Relaxed structures from a DFT study of these cases:
- an O vacancy near the interface of amorphous Al2O3 on amorphous InGa3Zn2O8
- an O vacancy with added 2 H near the interface of amorphous Al2O3 on amorphous InGa3Zn2O8

They can include metastable forms and reference structures, such as a clean host or a free molecule. Learned potentials proposed many of the starting structures, and made any amorphous part.

A periodic cell (Al52Ga30H2In10O157Zn20, charge +1, net moment 1 μB), relaxed in r2SCAN:
271
Lattice="11 0 0 0 11 0 0 0 25.3497" pbc="T T T"
Ga 8.345 3.917 0.221
O 7.843 9.388 0.21
O 0.259 9.907 0.272
In 2.493 3.903 0.424
Zn 7.506 0.332 0.735
Zn 3.586 0.69 0.691
O 5.584 7.173 0.686
Ga 9.558 9.106 0.918
Ga 5.517 5.217 0.97
Ga 3.427 7.334 0.985
O 3.66 5.465 1.145
O 8.92 5.479 1.143
O 5.76 3.194 1.208
O 1.501 7.729 1.185
In 10.963 6.2 1.263
O 8.981 2.837 1.586
O 0.343 0.993 1.743
O 2.959 2.297 1.678
Zn 10.918 2.874 1.673
O 3.268 10.119 1.737
Zn 1.423 9.696 1.883
O 8.942 10.567 2.137
O 6.227 0.366 2.22
O 0.765 4.463 2.319
O 9.826 7.815 2.315
Ga 5.999 2.121 2.644
Zn 8.262 6.432 2.74
O 5.971 5.505 2.807
O 3.914 7.817 2.758
Ga 10.254 0.411 3.128
O 7.212 8.021 3.07
Zn 8.693 3.722 3.237
Ga 5.592 7.284 3.331
Ga 3.844 9.887 3.447
Ga 2.769 2.03 3.458
In 7.262 10.024 3.499
O 0.331 9.846 3.561
O 0.876 6.718 3.837
O 7.273 2.53 3.898
O 4.592 2.571 3.88
Zn 4.735 4.607 3.944
Ga 10.655 8.09 3.955
Ga 1.202 4.812 4.08
O 2.876 0.373 4.162
O 9.976 1.879 4.254
O 8.687 5.283 4.287
Zn 2.731 7.131 4.255
O 5.391 9.762 4.431
O 1.703 2.95 4.606
O 3.042 5.226 4.685
O 2.912 8.895 4.985
Zn 1.545 10.312 5.036
O 8.603 10.727 4.975
Ga 8.252 1.58 5.164
O 5.147 7.198 5.157
Ga 5.315 2.457 5.615
O 5.81 4.237 5.695
O 10.083 8.123 5.671
Zn 10.706 2.874 5.844
O 0.449 4.721 5.827
O 6.554 1.185 6.041
Ga 4.548 8.817 5.951
In 7.789 4.984 6.179
O 8.717 2.881 6.484
Zn 4.791 5.891 6.462
In 2.37 3.985 6.563
Zn 10.73 6.393 6.6
O 3.854 2.327 6.806
In 9.115 9.66 6.755
O 0.827 10.452 6.76
O 4.42 10.443 6.981
O 7.08 9.25 7.247
Zn 2.101 0.833 7.269
Ga 6.207 10.846 7.263
O 0.96 2.454 7.441
O 1.369 7.104 7.388
O 9.161 5.782 7.464
O 6.342 6.002 7.669
O 4.255 8.024 7.745
Ga 0.939 8.828 7.702
O 3.631 5.106 7.795
O 9.02 0.332 8.171
O 10.207 8.883 8.44
Ga 4.454 1.919 8.543
In 8.031 2.224 8.452
O 6.126 1.131 8.662
Zn 2.846 6.752 8.692
Ga 3.87 9.74 8.694
In 6.21 7.847 8.756
O 3.156 0.701 8.952
Ga 5.49 4.852 8.973
O 2.102 9.329 9.01
Ga 0.355 2.67 9.186
O 7.147 3.991 9.188
Zn 8.823 5.115 9.209
O 9.647 3.224 9.54
O 4.528 3.317 9.704
O 5.421 9.646 9.715
O 1.557 3.938 9.839
Ga 9.587 7.951 9.873
Ga 9.579 10.995 9.924
O 4.902 6.325 9.973
O 7.824 7.503 9.984
O 0.182 1.03 10.206
Zn 1.758 10.906 10.176
O 10.07 6.25 10.347
Zn 6.304 0.17 10.553
O 8.135 1.004 10.628
O 2.124 6.902 10.634
Ga 3.063 3.388 10.79
O 9.871 9.481 11.033
In 0.731 5.402 11.177
O 2.775 9.875 11.421
O 2.461 1.826 11.576
In 8.972 2.677 11.624
Zn 7.843 6.447 11.639
Ga 4.424 6.398 11.746
Ga 2.159 8.269 11.886
O 5.296 1.033 11.988
O 3.451 4.734 12.017
O 10.928 3.518 12.114
O 8.258 4.641 12.118
Zn 3.613 0.265 12.349
Ga 0.775 1.81 12.392
O 6.077 6.886 12.432
O 10.114 1.137 12.941
Ga 9.868 9.076 12.879
O 3.503 7.506 12.96
O 8.514 7.83 13.021
O 0.64 8.317 13.049
Ga 5.971 2.017 13.329
O 0.721 5.625 13.297
H 5.309 3.509 13.374
O 7.707 2.515 13.515
Ga 6.74 8.246 13.523
O 2.033 0.177 13.655
Zn 3.762 4.048 13.739
O 6.603 10.038 13.73
Al 8.13 4.238 13.799
Al 0.272 4.057 13.932
H 2.089 1.097 13.986
O 1.393 2.652 13.994
Al 0.742 7.041 14.304
O 9.812 9.948 14.521
O 9.65 3.989 14.641
Ga 9.65 0.811 14.729
O 7.512 5.573 14.775
Al 3.788 7.5 14.766
O 4.221 5.669 14.952
O 5.513 1.408 15.068
O 5.793 7.6 15.091
O 3.465 9.273 15.123
Al 6.504 10.88 15.235
O 2.15 6.839 15.296
Al 2.121 10.409 15.28
O 10.383 7.217 15.387
O 3.301 3.42 15.545
Al 5.882 5.797 15.607
O 8.1 0.449 15.837
Al 1.538 2.522 15.848
O 0.926 4.308 15.769
Al 8.785 6.492 15.772
Al 2.583 5.171 15.89
O 10.641 1.897 15.978
Al 10.046 8.923 16.032
O 2.369 0.968 16.07
O 8.327 8.206 16.118
O 0.765 9.614 16.094
Al 4.814 2.681 16.18
Al 9.825 3.529 16.438
O 5.881 4.1 16.375
O 5.828 9.82 16.47
Al 6.652 8.22 16.738
Al 4.183 9.326 16.777
O 9.041 5.153 16.925
O 8.153 2.854 16.983
O 6.766 6.346 17.148
O 4.184 7.619 17.08
Al 7.364 4.413 17.356
Al 8.035 1.185 17.478
O 2.676 5.298 17.631
O 2.983 10.193 17.606
O 4.414 1.952 17.683
O 1.657 2.601 17.778
Al 1.252 9.604 17.832
Al 2.787 1.03 17.942
O 10.297 9.097 18.105
O 10.415 3.465 18.201
Al 2.984 6.967 18.19
O 6.624 0.582 18.329
O 1.515 7.935 18.265
O 9.468 0.788 18.441
Al 1.316 4.339 18.411
Al 0.024 1.798 18.515
O 6.933 8.521 18.467
O 1.02 0.227 18.569
O 0.216 5.715 18.575
Al 7.339 6.819 18.943
Al 9.555 5.048 18.967
Al 10.856 7.413 18.971
O 7.593 4.772 19.076
O 9.09 6.855 19.067
Al 5.243 1.533 19.232
Al 9.555 10.239 19.341
Al 6.465 10.026 19.431
O 4.786 9.337 19.611
O 3.495 0.919 19.674
O 3.555 6.779 19.82
O 6.068 2.886 20.14
O 1.977 4.253 20.112
O 6.045 6.424 20.088
O 0.567 1.91 20.233
O 8.071 10.092 20.222
Al 1.084 0.165 20.479
Al 6.223 4.68 20.541
O 5.805 0.433 20.626
Al 4.992 7.823 20.633
O 2.176 9.737 20.561
O 9.876 4.698 20.684
O 0.278 7.477 20.687
Al 3.866 10.44 20.689
O 10.544 10.328 20.761
Al 3.038 5.492 20.881
Al 1.384 3.022 21.272
O 4.462 4.571 21.393
Al 6.668 1.783 21.504
Al 1.81 8.158 21.545
O 6.352 8.628 21.527
Al 0.137 5.818 21.575
O 3.68 8.252 21.874
Al 7.708 9.591 21.894
O 8.342 2.346 21.97
O 7.265 4.877 22.033
O 1.896 6.265 21.969
Al 8.944 4.206 22.147
O 1.1 0.415 22.266
O 2.767 2.441 22.259
O 0.503 3.996 22.409
O 4 10.934 22.485
Al 10.711 10.19 22.593
Al 4.215 3.371 22.673
O 9.188 9.062 22.716
O 7.19 0.122 22.838
O 9.853 6.029 22.782
O 5.701 2.434 22.851
O 0.902 8.844 23.033
Al 2.568 0.82 23.056
O 5.067 6.407 23.348
Al 6.634 5.771 23.441
Al 8.538 1.392 23.483
Al 4.276 7.924 23.479
Al 5.459 10.819 23.532
Al 9.312 7.476 23.555
O 10.033 0.49 23.867
O 9.31 3.744 23.936
O 7.636 7.122 24.029
Al 0.072 3.981 24.084
O 5.464 9.146 24.117
O 4.093 3.484 24.427
O 2.948 8.024 24.629
O 2.15 0.545 24.705
Al 5.75 2.599 24.781
O 6.672 4.582 24.819
Al 1.114 8.394 24.782
O 5.167 0.863 24.919
O 7.566 1.92 24.877
O 0.944 5.184 25.008
O 10.328 7.712 24.989
O 0.568 2.604 25.071
Al 6.641 8.201 25.067
Al 0.44 0.759 25.23

A periodic cell (Al52Ga30H2In10O157Zn20), relaxed in r2SCAN:
271
Lattice="11 0 0 0 11 0 0 0 25.3497" pbc="T T T"
Ga 8.354 3.905 0.232
O 7.859 9.373 0.226
O 0.274 9.901 0.283
In 2.505 3.897 0.438
Zn 7.559 0.328 0.715
Zn 3.597 0.67 0.681
O 5.604 7.192 0.744
Ga 9.577 9.084 0.928
Ga 5.532 5.232 0.963
Ga 3.424 7.337 1.008
O 5.782 3.189 1.209
O 3.674 5.465 1.16
O 8.939 5.46 1.164
In 10.972 6.185 1.248
O 1.501 7.722 1.197
O 8.965 2.817 1.613
O 2.98 2.282 1.676
Zn 10.912 2.859 1.697
O 3.284 10.093 1.725
O 0.348 0.979 1.767
Zn 1.431 9.704 1.902
O 8.976 10.549 2.134
O 6.266 0.347 2.181
O 0.775 4.455 2.322
O 9.857 7.792 2.328
Ga 6.031 2.092 2.621
O 5.997 5.501 2.804
Zn 8.292 6.395 2.773
O 3.915 7.81 2.787
O 7.251 7.988 3.115
Ga 10.276 0.368 3.167
Zn 8.683 3.668 3.281
Ga 5.61 7.281 3.332
Ga 3.84 9.846 3.449
Ga 2.815 2.001 3.458
In 7.279 10.006 3.469
O 0.372 9.824 3.604
O 7.269 2.448 3.948
O 4.638 2.534 3.865
Zn 4.767 4.57 3.913
O 0.943 6.71 3.871
Ga 10.704 8.064 3.959
O 2.858 0.332 4.129
Ga 1.257 4.804 4.074
O 9.998 1.859 4.277
O 8.715 5.231 4.311
Zn 2.787 7.126 4.337
O 5.411 9.746 4.388
O 1.743 2.938 4.577
O 3.096 5.2 4.678
O 8.669 10.674 4.914
O 2.948 8.903 5.048
Zn 1.599 10.334 5.133
Ga 8.304 1.514 5.216
O 5.149 7.203 5.167
Ga 5.487 2.437 5.561
O 5.896 4.251 5.63
O 10.031 7.988 5.638
O 0.513 4.693 5.821
Zn 10.705 2.898 5.85
Ga 4.624 8.84 5.977
O 6.644 1.118 6.098
In 7.807 4.977 6.216
Zn 4.794 5.847 6.425
O 8.751 2.857 6.507
In 2.439 3.859 6.527
Zn 10.744 6.319 6.595
O 4.043 2.426 6.731
In 9.116 9.555 6.683
O 0.559 10.286 6.699
O 4.546 10.43 6.993
O 7.085 9.135 7.187
O 0.956 2.448 7.425
Ga 6.328 10.793 7.397
O 9.182 5.738 7.493
O 1.328 7.049 7.471
O 6.305 5.991 7.667
Zn 1.519 0.582 7.752
O 3.622 5.088 7.754
O 4.213 8.028 7.8
Ga 0.86 8.741 7.783
O 8.828 0.237 8.046
Ga 4.453 1.9 8.439
In 8.045 2.213 8.493
O 10.117 8.875 8.498
O 6.138 1.166 8.689
Zn 2.873 6.699 8.722
Ga 3.871 9.777 8.677
In 6.176 7.807 8.78
O 3.153 0.722 8.877
O 2.038 9.512 8.917
Ga 5.454 4.822 8.966
O 7.133 3.99 9.116
Ga 0.366 2.729 9.188
Zn 8.776 5.13 9.26
O 9.661 3.23 9.545
O 4.499 3.281 9.649
O 5.523 9.703 9.596
O 0.251 0.857 9.667
Ga 9.607 10.898 9.737
O 1.579 3.986 9.786
Ga 9.515 7.903 9.937
O 4.848 6.259 10.011
O 7.786 7.322 9.979
Zn 1.909 0.028 10.355
O 10.055 6.222 10.398
O 8.259 1.001 10.525
Zn 6.363 0.211 10.562
O 2.074 6.963 10.603
Ga 3.053 3.364 10.757
O 9.796 9.474 10.998
In 0.758 5.41 11.198
O 3.036 9.85 11.338
O 2.369 1.771 11.423
In 9.148 2.594 11.66
Zn 7.851 6.314 11.724
Ga 4.437 6.293 11.831
Ga 2.228 8.324 11.877
O 5.441 1.001 12.017
O 3.455 4.646 12.049
O 0.007 3.543 12.107
O 8.179 4.454 12.125
O 6.09 6.86 12.43
Zn 3.692 0.303 12.492
Ga 1.031 1.587 12.745
O 10.254 1.107 12.839
Ga 9.859 9.1 12.848
O 3.496 7.471 12.96
O 8.52 7.811 12.972
O 0.655 8.365 12.992
O 0.72 5.684 13.3
Ga 5.988 2.104 13.382
H 4.088 2.167 13.404
O 1.938 0.113 13.465
H 6.047 3.741 13.483
Ga 6.747 8.234 13.523
O 7.957 2.211 13.646
Zn 3.412 3.586 13.675
Al 7.997 4.08 13.827
O 6.613 10.018 13.758
Al 0.217 4.115 13.875
O 1.484 2.841 14.012
Al 0.743 7.111 14.283
O 9.717 10.034 14.426
Ga 9.438 0.957 14.584
O 9.608 4.082 14.598
O 7.485 5.543 14.762
Al 3.759 7.499 14.786
O 4.18 5.68 14.971
O 5.765 7.602 15.066
O 3.381 9.321 15.06
Al 2.016 10.5 15.092
O 5.616 1.455 15.15
O 2.112 6.869 15.31
O 10.346 7.3 15.311
Al 6.516 10.89 15.253
Al 5.843 5.776 15.573
O 3.262 3.45 15.672
Al 8.779 6.502 15.688
O 10.601 1.952 15.834
O 0.853 4.326 15.841
O 8.112 0.384 15.905
Al 1.523 2.535 15.857
Al 2.594 5.188 15.875
Al 9.963 9.011 15.937
O 2.329 0.96 16.041
O 0.704 9.68 16.018
O 8.271 8.213 16.057
Al 4.803 2.702 16.2
Al 9.887 3.603 16.386
O 5.868 4.11 16.404
O 5.774 9.842 16.456
Al 6.588 8.224 16.699
Al 4.106 9.398 16.691
O 8.181 2.897 16.932
O 9.049 5.213 16.907
O 4.137 7.691 17.03
O 6.72 6.363 17.137
Al 7.376 4.449 17.319
Al 8.046 1.237 17.464
O 2.651 5.35 17.626
O 4.386 1.952 17.693
Al 1.21 9.65 17.747
O 2.97 10.212 17.652
O 1.625 2.591 17.785
Al 2.764 1.032 17.928
O 10.26 9.144 18.085
O 10.412 3.499 18.192
Al 2.954 7.026 18.155
O 1.478 7.989 18.231
O 6.625 0.637 18.324
Al 1.289 4.372 18.363
O 6.909 8.554 18.424
O 9.451 0.847 18.477
Al 0.013 1.833 18.549
O 0.989 0.236 18.576
O 0.202 5.757 18.59
Al 9.541 5.087 18.947
Al 7.322 6.854 18.895
Al 10.832 7.465 18.946
O 7.592 4.794 19.052
O 9.069 6.893 19.068
Al 5.224 1.57 19.232
Al 9.541 10.27 19.335
Al 6.466 10.079 19.357
O 3.475 0.949 19.692
O 4.824 9.369 19.672
O 3.542 6.827 19.79
O 6.052 2.932 20.135
O 1.97 4.263 20.082
O 6.046 6.457 20.071
O 8.044 10.069 20.212
O 0.561 1.917 20.256
Al 1.082 0.166 20.475
Al 6.237 4.72 20.517
O 5.815 0.482 20.626
Al 4.999 7.844 20.649
O 2.19 9.751 20.593
O 9.863 4.722 20.67
O 0.266 7.521 20.671
Al 3.866 10.479 20.688
Al 3.026 5.517 20.829
O 10.526 10.348 20.766
Al 1.39 3.048 21.26
O 4.454 4.621 21.393
Al 6.658 1.839 21.489
Al 0.116 5.854 21.529
Al 1.813 8.164 21.535
O 6.342 8.569 21.642
O 1.873 6.264 21.931
O 3.677 8.209 21.896
Al 7.693 9.573 21.886
O 8.338 2.356 21.98
O 7.27 4.895 22.029
Al 8.96 4.231 22.151
O 1.1 0.415 22.273
O 2.768 2.466 22.266
O 0.476 3.987 22.401
O 4.005 10.941 22.49
Al 10.713 10.189 22.589
Al 4.212 3.414 22.673
O 9.184 9.067 22.716
O 9.852 6.05 22.763
O 7.191 0.103 22.854
O 5.704 2.478 22.85
O 0.901 8.841 23.04
Al 2.57 0.835 23.052
Al 6.648 5.774 23.449
Al 8.523 1.36 23.465
O 5.071 6.39 23.451
Al 4.285 7.915 23.496
Al 5.463 10.806 23.535
Al 9.313 7.485 23.553
O 10.029 0.483 23.877
O 9.314 3.787 23.952
Al 0.081 3.974 24.082
O 7.649 7.116 24.056
O 5.448 9.149 24.164
O 4.097 3.498 24.435
O 2.951 8.019 24.646
O 2.15 0.56 24.705
Al 5.755 2.606 24.773
O 6.686 4.583 24.831
Al 1.124 8.394 24.785
O 5.169 0.875 24.905
O 7.581 1.92 24.87
O 0.965 5.173 25.003
O 10.335 7.707 24.992
O 0.549 2.601 25.094
Al 6.643 8.199 25.081
Al 0.441 0.755 25.239

A periodic cell (Al52Ga30H2In10O157Zn20, charge +1, net moment 1 μB), relaxed in r2SCAN:
271
Lattice="11 0 0 0 11 0 0 0 25.3497" pbc="T T T"
Ga 8.354 3.912 0.229
O 7.86 9.383 0.226
O 0.274 9.909 0.286
In 2.508 3.905 0.429
Zn 7.547 0.334 0.717
Zn 3.598 0.681 0.68
O 5.6 7.192 0.726
Ga 9.577 9.096 0.929
Ga 5.532 5.232 0.959
Ga 3.43 7.34 1.001
O 5.782 3.194 1.205
O 3.675 5.469 1.161
O 8.938 5.47 1.157
In 10.972 6.195 1.25
O 1.507 7.729 1.198
O 8.969 2.826 1.609
O 2.977 2.293 1.672
Zn 10.913 2.876 1.687
O 3.283 10.107 1.727
O 0.353 0.995 1.763
Zn 1.434 9.701 1.901
O 8.97 10.56 2.142
O 6.255 0.352 2.186
O 0.769 4.468 2.326
O 9.853 7.803 2.33
Ga 6.021 2.099 2.62
O 5.997 5.504 2.799
Zn 8.29 6.411 2.76
O 3.922 7.821 2.777
O 7.245 8.001 3.105
Ga 10.278 0.39 3.152
Zn 8.671 3.687 3.266
Ga 5.611 7.281 3.325
Ga 3.851 9.868 3.444
Ga 2.799 2.015 3.452
In 7.277 10.015 3.472
O 0.361 9.838 3.598
O 4.624 2.548 3.861
O 7.262 2.464 3.94
Zn 4.751 4.582 3.9
O 0.927 6.722 3.876
Ga 10.691 8.078 3.966
O 2.865 0.35 4.133
Ga 1.242 4.817 4.077
O 9.99 1.861 4.281
O 8.71 5.247 4.302
Zn 2.777 7.136 4.304
O 5.41 9.773 4.407
O 1.732 2.948 4.583
O 3.086 5.214 4.678
O 8.633 10.688 4.946
O 2.942 8.907 5.029
Zn 1.593 10.332 5.1
Ga 8.289 1.534 5.207
O 5.156 7.212 5.158
Ga 5.448 2.454 5.561
O 5.875 4.258 5.629
O 10.051 8.034 5.661
Zn 10.686 2.916 5.844
O 0.503 4.708 5.829
Ga 4.606 8.841 5.962
O 6.625 1.16 6.11
In 7.797 4.989 6.197
Zn 4.787 5.858 6.413
O 8.735 2.872 6.504
In 2.42 3.883 6.526
Zn 10.739 6.34 6.61
O 4.003 2.416 6.739
In 9.108 9.587 6.706
O 0.624 10.331 6.715
O 4.512 10.435 7
O 7.079 9.168 7.213
O 0.924 2.455 7.433
Ga 6.295 10.814 7.359
O 9.171 5.741 7.483
O 1.327 7.074 7.475
Zn 1.644 0.655 7.624
O 6.309 5.987 7.653
O 3.624 5.087 7.754
O 4.222 8.023 7.769
Ga 0.876 8.777 7.777
O 8.841 0.272 8.083
Ga 4.439 1.903 8.447
In 8.009 2.225 8.479
O 10.138 8.921 8.496
O 6.11 1.144 8.699
Zn 2.874 6.714 8.692
Ga 3.867 9.749 8.677
In 6.185 7.808 8.758
O 3.123 0.731 8.886
Ga 5.442 4.821 8.946
O 2.06 9.455 8.973
Ga 0.318 2.696 9.195
O 7.116 3.993 9.151
Zn 8.785 5.146 9.259
O 9.618 3.227 9.56
O 4.487 3.279 9.66
O 5.471 9.658 9.65
O 0.189 0.896 9.833
O 1.551 3.935 9.79
Ga 9.562 10.923 9.789
O 7.83 7.339 9.931
Ga 9.566 7.912 9.916
O 4.867 6.274 9.971
Zn 1.86 0.01 10.319
O 10.17 6.243 10.292
Zn 6.29 0.195 10.568
O 8.182 0.995 10.579
Ga 3.026 3.314 10.75
O 2.189 6.923 10.651
O 9.793 9.475 11.018
In 0.791 5.384 11.189
O 2.948 9.863 11.392
O 2.387 1.746 11.504
In 9.051 2.637 11.654
Ga 4.311 6.364 11.739
Zn 7.746 6.424 11.667
Ga 2.166 8.323 11.899
O 5.234 1.011 11.957
O 3.34 4.677 11.992
O 0.012 3.45 12.119
O 8.344 4.663 12.078
O 5.989 6.915 12.389
Zn 3.527 0.238 12.569
Ga 0.911 1.652 12.697
Ga 9.824 9.072 12.862
O 10.095 1.194 12.986
O 3.438 7.481 12.986
O 8.445 7.847 12.975
O 0.594 8.299 12.987
Ga 5.883 2.04 13.292
O 0.691 5.639 13.289
O 7.617 2.57 13.417
H 5.083 3.45 13.364
O 1.639 0.056 13.468
Ga 6.672 8.272 13.489
Zn 3.443 3.824 13.705
O 6.589 10.068 13.708
Al 8.121 4.253 13.753
Al 0.254 4.067 13.892
H 3.752 0.918 14.035
O 1.562 2.819 13.997
Al 0.705 7.059 14.285
O 9.774 9.944 14.492
O 9.636 3.968 14.597
O 7.487 5.587 14.727
Ga 9.655 0.799 14.751
Al 3.727 7.503 14.792
O 4.169 5.678 14.961
O 3.354 9.328 15.047
O 5.582 1.466 15.094
O 5.755 7.618 15.056
Al 1.98 10.491 15.093
Al 6.519 10.912 15.217
O 2.086 6.851 15.309
O 10.332 7.247 15.348
O 3.292 3.442 15.647
Al 5.845 5.799 15.563
O 8.117 0.453 15.842
O 0.876 4.308 15.811
Al 8.73 6.529 15.752
O 10.682 1.911 15.925
Al 1.578 2.527 15.856
Al 2.575 5.192 15.898
O 2.366 0.944 16.026
Al 10.009 8.944 16.022
O 8.282 8.246 16.091
O 0.723 9.666 16.065
Al 4.83 2.714 16.196
Al 9.89 3.576 16.403
O 5.896 4.122 16.364
O 5.782 9.858 16.418
Al 6.593 8.248 16.698
Al 4.112 9.409 16.666
O 9.048 5.183 16.883
O 8.194 2.878 16.955
O 4.126 7.691 16.998
O 6.758 6.375 17.101
Al 7.388 4.428 17.317
Al 8.051 1.22 17.469
O 2.662 5.341 17.637
O 4.421 1.955 17.682
O 3.002 10.211 17.662
O 1.666 2.593 17.779
Al 1.256 9.643 17.782
Al 2.796 1.031 17.938
O 10.27 9.12 18.083
O 10.434 3.489 18.19
Al 2.974 7.022 18.164
O 1.496 7.976 18.244
O 6.634 0.611 18.308
O 9.47 0.815 18.448
Al 1.305 4.36 18.393
O 6.896 8.549 18.424
Al 0.033 1.817 18.524
O 1.013 0.236 18.573
O 0.208 5.744 18.578
Al 7.328 6.851 18.897
O 7.597 4.797 19.04
Al 9.549 5.078 18.955
O 9.078 6.885 19.043
Al 10.847 7.447 18.954
Al 5.246 1.563 19.233
Al 9.55 10.253 19.335
Al 6.468 10.068 19.381
O 3.503 0.948 19.685
O 4.821 9.364 19.669
O 3.559 6.818 19.792
O 6.073 2.926 20.129
O 1.977 4.264 20.096
O 6.053 6.451 20.064
O 0.57 1.921 20.239
O 8.058 10.059 20.208
Al 1.082 0.172 20.479
Al 6.235 4.715 20.525
O 5.84 0.476 20.618
O 2.185 9.752 20.58
O 9.868 4.723 20.672
O 0.271 7.51 20.675
Al 5.007 7.841 20.653
Al 3.864 10.468 20.689
Al 3.037 5.517 20.843
O 10.534 10.346 20.762
Al 1.39 3.042 21.266
O 4.464 4.611 21.387
Al 6.674 1.831 21.494
Al 0.128 5.845 21.548
Al 1.814 8.168 21.542
O 6.355 8.578 21.619
O 1.886 6.271 21.939
O 3.68 8.227 21.89
Al 7.704 9.579 21.89
O 8.35 2.36 21.977
O 7.274 4.897 22.026
Al 8.96 4.23 22.153
O 1.104 0.424 22.268
O 2.773 2.465 22.263
O 0.484 3.996 22.401
O 4.011 10.947 22.482
Al 10.716 10.195 22.593
Al 4.219 3.408 22.67
O 9.193 9.069 22.717
O 7.199 0.113 22.847
O 5.71 2.472 22.845
O 9.856 6.048 22.77
O 0.907 8.849 23.039
Al 2.575 0.836 23.052
Al 6.649 5.781 23.445
O 5.072 6.399 23.416
Al 8.535 1.373 23.471
Al 4.286 7.922 23.493
Al 5.468 10.815 23.532
Al 9.317 7.487 23.557
O 10.037 0.489 23.875
O 9.317 3.78 23.949
Al 0.082 3.981 24.083
O 7.649 7.123 24.051
O 5.456 9.154 24.151
O 4.103 3.502 24.429
O 2.953 8.024 24.642
O 2.154 0.559 24.702
Al 5.759 2.61 24.771
O 6.686 4.588 24.825
Al 1.126 8.401 24.787
O 5.171 0.878 24.904
O 7.582 1.925 24.87
O 0.965 5.182 25.004
O 10.338 7.715 24.993
O 0.559 2.607 25.087
Al 6.647 8.206 25.078
Al 0.447 0.762 25.239
